Relaxed point defects in Cu2ZnSiSe4 (I-42m)

Each is one defect in a periodic cell, named by the atoms that it adds and removes. Nearby atoms may have rearranged, and its site needn't be the most stable one. Unless it was free, the lattice is the bulk crystal's, which may come from another functional.

One Cu vacancy (Cu15Se32Si8Zn8), relaxed in r2SCAN:
63
Lattice="-11.0429 0 0 0 -11.0429 0 16.5644 16.5644 11.083" pbc="T T T"
Si -2.749 -8.317 0.02
Si -8.294 -8.247 0.02
Zn 0.042 -5.591 0.046
Zn -5.52 -5.521 0.007
Si -8.298 -2.758 0.007
Si -2.744 -2.764 0.007
Zn -5.523 0 0.007
Zn -0.042 0.07 0.046
Se 1.401 -7.088 1.435
Se -4.064 -6.971 1.388
Se -6.99 -4.072 1.395
Se -1.448 -4.089 1.391
Se -4.053 -1.449 1.395
Se 1.448 -1.432 1.391
Se -6.979 1.449 1.388
Se -1.401 1.566 1.435
Cu 2.711 -5.566 2.723
Cu -2.711 0.044 2.723
Cu -2.717 -5.571 2.819
Cu -5.521 -2.761 2.771
Cu 0 -2.761 2.77
Cu 2.717 0.05 2.819
Cu -5.521 2.761 2.771
Se -4.21 -4.229 4.147
Se 4.21 -1.292 4.147
Se 1.194 1.359 4.106
Se -1.194 4.162 4.106
Se 1.311 -4.219 4.154
Se -1.311 -1.303 4.154
Se -4.193 1.313 4.15
Se 4.193 4.208 4.15
Zn -2.761 -2.759 5.535
Zn 2.761 -2.762 5.535
Si 0.035 0.012 5.522
Si 5.524 0.016 5.534
Zn 2.691 2.719 5.496
Zn -2.691 2.803 5.496
Si -0.035 5.509 5.522
Si 5.519 5.505 5.534
Se 4.201 1.323 6.914
Se 9.738 1.296 6.924
Se 1.305 4.226 6.924
Se 6.842 4.198 6.914
Se 4.222 6.826 6.928
Se 9.728 6.837 6.932
Se 1.315 9.728 6.932
Se 6.821 9.739 6.928
Cu 5.521 2.761 8.312
Cu 11.043 2.761 8.297
Cu 2.764 5.517 8.314
Cu 8.278 5.518 8.311
Cu 5.521 8.282 8.327
Cu 11.043 8.282 8.312
Cu 2.765 11.046 8.311
Cu 8.279 11.047 8.314
Se 4.084 4.081 9.71
Se 9.586 4.06 9.697
Se 6.987 6.977 9.701
Se 12.489 6.967 9.693
Se 4.056 9.587 9.701
Se 9.597 9.597 9.693
Se 6.959 12.483 9.71
Se 12.499 12.504 9.697
